Relaxed structures: I4/mmm In(101) on I41/amd Sn(101)

4 cells of In(101) on 2 of Sn(101), with [10-1] along [010]; the film is strained by +1.3% and +0.5% in the plane and −1.4% along its normal. The learned potential PET-MAD placed the film on the substrate, for up to three pairs of terminations. DFT then relaxed up to 6 Å on each side of the interface, with the rest of the substrate held and the rest of the film rigid, and the same atoms of each slab alone.

The interface (In20Sn20), relaxed in r2SCAN+rVV10:
40
Lattice="-3.8503 4.3863 0 -4.997 -4.3863 0 0 0 38.4" pbc="T T F"
Sn -4.888 -0.413 6.835
Sn -4.315 3.974 6.835
Sn -7.129 1.502 7.44
Sn -2.705 1.502 7.44
Sn -6.003 -1.388 9.503
Sn -5.43 2.998 9.503
Sn -8.206 0.562 10.168
Sn -3.782 0.562 10.168
Sn -2.704 -2.373 12.297
Sn -2.13 2.013 12.297
Sn -4.915 -0.432 12.996
Sn -0.492 -0.432 12.996
Sn -7.708 0.993 15.12
Sn -3.312 0.965 15.143
Sn -6.072 -1.455 15.712
Sn -5.478 2.946 15.733
Sn -4.464 -0.065 17.884
Sn -3.896 4.327 17.872
Sn -6.68 1.868 18.436
Sn -2.261 1.878 18.375
In -1.105 -0.968 20.732
In -3.986 0.388 20.992
In -6.433 -1.651 21.087
In -3.733 -3.16 21.235
In -3.625 2.393 23.604
In -3.009 -1.076 23.683
In -5.62 -3.288 23.777
In -6.022 0.137 23.797
In -4.873 -1.406 26.377
In -8.048 -0.309 26.377
In -2.375 0.787 26.377
In -5.549 1.884 26.377
In -3.605 -2.857 28.964
In -6.779 -1.76 28.964
In -1.106 -0.664 28.964
In -4.281 0.433 28.964
In -5.508 -3.201 31.648
In -3.01 -1.008 31.648
In -6.184 0.089 31.648
In -3.686 2.282 31.648

The slab of I41/amd Sn(101) alone (Sn20), relaxed in r2SCAN+rVV10:
20
Lattice="-3.8503 4.3863 0 -4.997 -4.3863 0 0 0 25.6" pbc="T T F"
Sn -4.888 -0.413 7.004
Sn -4.315 3.974 7.004
Sn -7.129 1.502 7.61
Sn -2.705 1.502 7.61
Sn -6.003 -1.388 9.672
Sn -5.43 2.998 9.672
Sn -8.206 0.562 10.337
Sn -3.782 0.562 10.337
Sn -2.704 -2.373 12.466
Sn -2.13 2.013 12.466
Sn -4.915 -0.432 13.165
Sn -0.492 -0.432 13.165
Sn -3.899 -3.415 15.379
Sn -3.329 0.968 15.377
Sn -6.057 -1.427 15.874
Sn -1.632 -1.425 15.877
Sn -4.552 -0.101 18.082
Sn -0.123 -0.097 18.08
Sn -2.923 -2.555 18.401
Sn -2.356 1.827 18.394

The strained slab of I4/mmm In(101) alone (In20), relaxed in r2SCAN+rVV10:
20
Lattice="-3.8503 4.3863 0 -4.997 -4.3863 0 0 0 24" pbc="T T F"
In -1.046 -0.693 6.741
In -4.21 0.413 6.745
In -3.544 -2.884 6.75
In -6.708 -1.777 6.752
In -5.464 -3.251 9.417
In -2.965 -1.05 9.414
In -6.118 0.065 9.421
In -3.62 2.252 9.413
In -4.858 -1.393 11.988
In -8.032 -0.296 11.988
In -2.36 0.801 11.988
In -5.534 1.897 11.988
In -3.59 -2.844 14.575
In -6.764 -1.747 14.575
In -1.091 -0.65 14.575
In -4.266 0.446 14.575
In -5.493 -3.188 17.259
In -2.995 -0.994 17.259
In -6.169 0.102 17.259
In -3.67 2.295 17.259
